Relaxed crystal structures

SrSb2 (P21/m), relaxed in r2SCAN:
{"group": "P2_1/m", "cell": {"a": 4.945, "b": 4.325, "c": 9.556, "beta": 107.29}, "sites": [["Sr", "2e", 0.8645, 0.25, 0.2846], ["Sb", "2e", 0.204, 0.25, 0.0194], ["Sb", "2e", 0.572, 0.25, 0.609]]}

Zr10Sb7 (P-31m), no spin, relaxed in r2SCAN:
{"group": "P-31m", "cell": {"a": 8.627, "c": 5.9}, "sites": [["Zr", "2c", "1/3", "2/3", 0], ["Zr", "2d", "1/3", "2/3", 0.5], ["Zr", "6k", 0.2667, 0, 0.2744], ["Sb", "6k", 0.6123, 0, 0.2465], ["Sb", "1a", 0, 0, 0]]}
